Relaxed structures from a DFT study of the reaction Cl* → Cl(g) (desorption of a radical) at a surface Al atom on otherwise H-covered AlN(0001)-2×2 with N adatoms

They can include metastable forms and reference structures, such as a clean host or a free molecule. Learned potentials proposed many of the starting structures, and made any amorphous part.

A slab (Al48B3F9H14N51, net moment 1 μB), relaxed in r2SCAN+rVV10 with the first 45 atoms held:
125
Lattice="10.7519 0 0 -5.3759 9.3114 0 0 0 25" pbc="T T F"
F 3.006 1.156 6
F 8.248 2.026 6
F -0.502 3.026 6
F -2.37 4.259 6
F 2.872 5.129 6
F 4.874 6.13 6
F 3.006 7.363 6
F -2.504 8.233 6
F -0.502 9.234 6
B 3.584 0 6.457
B -1.792 3.104 6.457
B 3.584 6.208 6.457
H 8.96 0 6.987
H 0.896 1.552 6.987
H 6.272 1.552 6.987
H 3.584 3.104 6.987
H 0.896 4.656 6.987
H 6.272 4.656 6.987
H -1.792 6.208 6.987
H -4.48 7.76 6.987
H 0.896 7.76 6.987
N 3.584 0 7.997
N 8.96 0 7.997
N 0.896 1.552 7.997
N 6.272 1.552 7.997
N -1.792 3.104 7.997
N 3.584 3.104 7.997
N 0.896 4.656 7.997
N 6.272 4.656 7.997
N -1.792 6.208 7.997
N 3.584 6.208 7.997
N -4.48 7.76 7.997
N 0.896 7.76 7.997
Al 1.792 0 8.585
Al 7.168 0 8.585
Al -0.896 1.552 8.585
Al 4.48 1.552 8.585
Al 1.792 3.104 8.585
Al 7.168 3.104 8.585
Al -0.896 4.656 8.585
Al 4.48 4.656 8.585
Al -3.584 6.208 8.585
Al 1.792 6.208 8.585
Al -0.896 7.76 8.585
Al 4.48 7.76 8.585
N 7.171 0.006 10.467
N 9.852 1.545 10.474
N 4.484 1.559 10.463
N 1.796 3.11 10.467
N 7.164 3.097 10.474
N 4.477 4.649 10.474
N -0.893 4.663 10.463
N -3.58 6.214 10.467
N 1.788 6.201 10.474
N -0.899 7.753 10.474
N 4.483 7.766 10.463
N -3.588 9.304 10.474
Al 3.592 0.012 11.083
Al 0.895 1.551 11.065
Al 6.258 1.553 11.104
Al -1.786 3.116 11.083
Al 3.594 3.092 11.102
Al 0.881 4.658 11.102
Al 6.271 4.654 11.067
Al -1.784 6.197 11.105
Al 3.59 6.219 11.085
Al 0.895 7.758 11.067
Al 6.257 7.76 11.102
Al 3.592 9.299 11.102
N 0.897 1.554 12.918
N 6.273 4.658 12.919
N 0.897 7.762 12.919
N 3.599 0.024 12.98
N 6.249 1.552 12.993
N -1.778 3.129 12.98
N 3.597 3.081 12.99
N 0.87 4.656 12.99
N -1.781 6.187 12.993
N 3.597 6.23 12.983
N 6.246 7.759 12.99
N 3.597 9.288 12.99
Al 1.789 0.011 13.534
Al -0.885 1.554 13.534
Al 1.787 3.095 13.54
Al 7.165 3.117 13.545
Al 4.493 4.657 13.545
Al 1.786 6.22 13.545
Al -0.883 7.764 13.545
Al 7.16 6.197 13.551
Al 1.787 9.3 13.551
Al 4.481 1.551 13.715
Al -0.897 4.657 13.715
Al 4.479 7.757 13.715
N 1.778 0.03 15.382
N -0.863 1.554 15.382
N 1.776 3.076 15.387
N 7.158 3.137 15.388
N 4.514 4.653 15.388
N 1.772 6.235 15.388
N 7.147 6.182 15.393
N -0.862 7.767 15.388
N 1.78 9.28 15.393
N 4.486 1.554 15.83
N -0.897 4.662 15.829
N 4.478 7.757 15.829
Al 0.895 1.552 15.987
Al 6.272 4.656 16.02
Al 0.896 7.76 16.02
Al 6.463 1.554 16.147
Al 3.49 6.045 16.147
Al -1.886 6.375 16.147
Al 8.873 0.16 16.158
Al 8.873 2.948 16.158
Al 3.493 3.261 16.158
Al 1.078 4.655 16.158
Al -4.298 7.764 16.158
Al -1.883 9.158 16.158
N 8.068 1.555 17.336
N 2.689 4.657 17.336
N -2.687 7.764 17.336
H 6.269 4.65 17.65
H 0.893 7.754 17.65
H 8.067 1.555 18.349
H 2.69 4.658 18.349
H -2.686 7.763 18.349
